Relaxed structures: P-3m1 CaI2(0001) on R-3m AgInO2(01-12)

6 cells of CaI2(0001) on 5 of AgInO2(01-12), with [11-20] along [4-3-11]; the film is strained by +3.8% and −0.1% in the plane and −1.9% along its normal. The learned potential PET-MAD placed the film on the substrate, for up to three pairs of terminations. DFT then relaxed up to 6 Å on each side of the interface, with the rest of the substrate held and the rest of the film rigid, and the same atoms of each slab alone.

The interface (45 Ag, 18 Ca, 36 I, 45 In and 90 O atoms), relaxed in r2SCAN+rVV10:
234
Lattice="-6.5509 6.5816 0 -9.8264 -6.5816 0 0 0 56" pbc="T T F"
O -9.827 -4.53 6.628
O -13.103 2.051 6.628
O -9.827 2.051 6.628
O -6.552 2.051 6.628
O -3.276 2.051 6.628
Ag -9.826 -6.5 7.32
In -11.465 -3.412 7.267
In -8.189 -3.412 7.267
Ag -13.101 0.081 7.32
Ag -9.826 0.081 7.32
Ag -6.55 0.081 7.32
Ag -3.275 0.081 7.32
In -11.465 3.17 7.267
In -8.189 3.17 7.267
In -4.914 3.17 7.267
O -13.102 -1.988 7.729
O -9.826 -1.988 7.729
O -6.551 -1.988 7.729
O -3.276 -1.988 7.729
O -6.551 4.594 7.729
O -11.464 -3.701 9.399
O -8.188 -3.701 9.399
O -11.464 2.88 9.399
O -8.188 2.88 9.399
O -4.913 2.88 9.399
In -13.102 -2.385 9.901
In -9.826 -2.385 9.901
In -6.551 -2.385 9.901
In -9.826 4.196 9.901
In -6.551 4.196 9.901
Ag -14.737 0.893 9.986
Ag -11.461 0.893 9.986
Ag -8.186 0.893 9.986
Ag -4.911 0.893 9.986
Ag -1.635 0.893 9.986
O -14.739 -1.108 10.517
O -11.464 -1.108 10.517
O -8.188 -1.108 10.517
O -4.913 -1.108 10.517
O -8.188 5.473 10.517
O -13.102 -2.903 12.03
O -9.826 -2.903 12.03
O -6.551 -2.903 12.03
O -9.826 3.678 12.03
O -6.551 3.678 12.03
Ag -9.826 -4.89 12.626
In -14.74 -1.6 12.626
In -11.464 -1.599 12.626
In -8.189 -1.599 12.626
In -4.913 -1.6 12.626
Ag -13.102 1.691 12.626
Ag -9.826 1.691 12.626
Ag -6.551 1.691 12.626
Ag -3.276 1.691 12.626
In -8.189 4.982 12.626
O -13.102 -0.296 13.222
O -9.826 -0.296 13.222
O -6.551 -0.296 13.222
O -3.276 -0.296 13.222
O -6.551 6.286 13.222
O -11.464 -2.088 14.747
O -8.189 -2.088 14.747
O -4.913 -2.088 14.747
O -8.189 4.493 14.747
O -4.913 4.493 14.747
Ag -11.464 -4.075 15.343
Ag -8.189 -4.075 15.343
In -13.102 -0.784 15.343
In -9.826 -0.784 15.343
In -6.551 -0.784 15.343
In -3.276 -0.784 15.343
Ag -11.464 2.506 15.343
Ag -8.189 2.506 15.343
Ag -4.913 2.506 15.343
In -6.551 5.797 15.343
O -14.74 0.519 15.939
O -11.464 0.519 15.939
O -8.189 0.519 15.939
O -4.913 0.519 15.939
O -1.638 0.519 15.939
O -13.102 -1.273 17.464
O -9.826 -1.273 17.464
O -6.551 -1.273 17.464
O -3.275 -1.273 17.464
O -6.551 5.309 17.464
Ag -13.102 -3.26 18.06
Ag -9.826 -3.26 18.06
Ag -6.551 -3.26 18.06
In -14.74 0.031 18.06
In -11.464 0.031 18.06
In -8.189 0.031 18.06
In -4.913 0.031 18.06
In -1.638 0.031 18.06
Ag -9.826 3.321 18.06
Ag -6.551 3.321 18.06
O -9.826 -5.247 18.656
O -13.102 1.334 18.656
O -9.826 1.334 18.656
O -6.551 1.334 18.656
O -3.276 1.334 18.656
O -14.74 -0.458 20.181
O -11.464 -0.458 20.181
O -8.189 -0.458 20.181
O -4.913 -0.458 20.181
O -1.638 -0.458 20.181
In -9.826 -5.736 20.777
Ag -11.464 -2.445 20.777
Ag -8.189 -2.445 20.777
Ag -4.913 -2.445 20.777
In -13.102 0.846 20.777
In -9.826 0.846 20.777
In -6.551 0.846 20.777
In -3.275 0.846 20.777
Ag -8.189 4.136 20.777
Ag -4.913 4.136 20.777
O -11.464 -4.432 21.373
O -8.189 -4.432 21.373
O -11.464 2.15 21.373
O -8.189 2.15 21.373
O -4.913 2.15 21.373
O -9.826 -6.225 22.898
O -13.102 0.357 22.898
O -9.826 0.357 22.898
O -6.551 0.357 22.898
O -3.275 0.357 22.898
In -11.464 -4.921 23.494
In -8.189 -4.921 23.494
Ag -13.102 -1.63 23.494
Ag -9.826 -1.63 23.494
Ag -6.551 -1.63 23.494
Ag -3.276 -1.63 23.494
In -11.464 1.661 23.494
In -8.189 1.661 23.494
In -4.913 1.661 23.494
Ag -6.551 4.952 23.494
O -9.826 -3.617 24.09
O -6.551 -3.617 24.09
O -9.826 2.965 24.09
O -6.551 2.965 24.09
O -3.276 2.965 24.09
O -8.183 -5.399 25.617
O -11.468 1.182 25.618
O -8.193 1.174 25.614
O -4.914 1.165 25.615
O -1.635 1.171 25.615
Ag -14.742 -0.823 26.134
Ag -11.471 -0.819 26.14
In -9.823 -4.116 26.21
In -6.549 -4.106 26.217
Ag -8.191 -0.818 26.151
Ag -4.905 -0.828 26.167
Ag -1.635 -0.828 26.158
In -9.829 2.461 26.22
In -6.555 2.452 26.21
In -3.275 2.455 26.21
O -11.465 -2.807 26.718
O -8.188 -2.797 26.744
O -8.189 3.765 26.742
O -4.919 3.765 26.707
O -4.908 -2.81 26.764
O -9.828 -4.511 28.376
O -9.82 2.032 28.392
O -6.545 2.042 28.393
O -13.113 2.072 28.393
O -3.276 2.053 28.392
Ag -0.002 0.004 28.75
In -11.471 -3.112 28.838
Ag -13.124 0.02 28.756
Ag -9.833 -0.022 28.824
Ag -6.532 -0.018 28.828
Ag -3.261 -0.029 28.777
In -4.923 3.469 28.825
In -8.191 -3.104 28.867
In -4.903 -3.143 28.895
In -8.184 3.447 28.866
O -13.12 -1.948 29.37
O -6.549 4.624 29.428
O -9.843 -1.995 29.507
O -6.537 -1.991 29.512
O -3.26 -2.005 29.5
I -9.153 -5.524 32.103
I -11.326 2.043 32.099
I -3.779 0.001 32.177
I -8.165 -1.159 32.292
I -6.984 3.04 32.25
I -12.422 -2.406 32.362
Ca -5.577 -1.941 33.817
Ca -7.759 5.718 33.767
Ca -13.207 0.213 33.869
Ca -9.894 -3.058 34.031
Ca -8.843 1.303 34.039
Ca -4.452 2.395 34.091
I -7.309 -3.838 35.63
I -9.601 3.927 35.584
I -5.283 5.022 35.616
I -10.739 -0.497 35.72
I -6.3 0.508 35.732
I -1.864 1.574 35.694
I -9.259 -5.705 39.077
I -12.534 -2.415 39.077
I -8.167 -1.318 39.077
I -3.8 -0.221 39.077
I -11.443 1.973 39.077
I -7.075 3.07 39.077
Ca -10 -3.161 40.818
Ca -5.632 -2.064 40.818
Ca -13.275 0.13 40.818
Ca -8.908 1.227 40.818
Ca -4.54 2.324 40.818
Ca -7.816 5.615 40.818
I -7.464 -3.908 42.557
I -10.74 -0.617 42.557
I -6.372 0.48 42.557
I -2.005 1.577 42.557
I -9.648 3.771 42.557
I -5.281 4.868 42.557
I -9.399 -5.869 45.938
I -12.674 -2.579 45.938
I -8.307 -1.482 45.938
I -3.939 -0.385 45.938
I -11.582 1.809 45.938
I -7.215 2.906 45.938
Ca -10.144 -3.328 47.677
Ca -5.777 -2.231 47.677
Ca -13.419 -0.037 47.677
Ca -9.052 1.06 47.677
Ca -4.685 2.157 47.677
Ca -7.96 5.448 47.677
I -7.61 -4.078 49.411
I -10.885 -0.787 49.411
I -6.518 0.31 49.411
I -2.15 1.407 49.411
I -9.793 3.601 49.411
I -5.426 4.698 49.411

The strained slab of P-3m1 CaI2(0001) alone (18 Ca and 36 I atoms), relaxed in r2SCAN+rVV10:
54
Lattice="-6.5509 6.5816 0 -9.8264 -6.5816 0 0 0 30.24" pbc="T T F"
I -9.142 -5.555 6.526
I -12.416 -2.261 6.527
I -8.049 -1.167 6.53
I -3.681 -0.069 6.527
I -11.322 2.126 6.525
I -6.957 3.222 6.527
Ca -9.883 -3.016 8.26
Ca -5.515 -1.917 8.259
Ca -13.158 0.28 8.257
Ca -8.789 1.375 8.259
Ca -4.424 2.471 8.256
Ca -7.698 5.761 8.26
I -7.349 -3.759 9.997
I -10.624 -0.47 9.996
I -6.258 0.627 9.997
I -1.893 1.723 9.999
I -9.533 3.918 9.998
I -5.164 5.016 9.993
I -9.271 -5.704 13.382
I -12.546 -2.413 13.382
I -8.179 -1.316 13.382
I -3.812 -0.22 13.382
I -11.454 1.974 13.382
I -7.087 3.071 13.382
Ca -10.011 -3.159 15.122
Ca -5.644 -2.063 15.122
Ca -13.287 0.131 15.122
Ca -8.919 1.228 15.122
Ca -4.552 2.325 15.122
Ca -7.828 5.616 15.122
I -7.476 -3.906 16.861
I -10.751 -0.615 16.861
I -6.384 0.481 16.861
I -2.017 1.578 16.861
I -9.659 3.772 16.861
I -5.292 4.869 16.861
I -9.41 -5.868 20.243
I -12.686 -2.577 20.243
I -8.318 -1.48 20.243
I -3.951 -0.384 20.243
I -11.594 1.81 20.243
I -7.226 2.907 20.243
Ca -10.155 -3.327 21.981
Ca -5.788 -2.23 21.981
Ca -13.431 -0.036 21.981
Ca -9.064 1.061 21.981
Ca -4.696 2.158 21.981
Ca -7.972 5.449 21.981
I -7.621 -4.077 23.715
I -10.896 -0.786 23.715
I -6.529 0.311 23.715
I -2.162 1.408 23.715
I -9.805 3.602 23.715
I -5.437 4.699 23.715
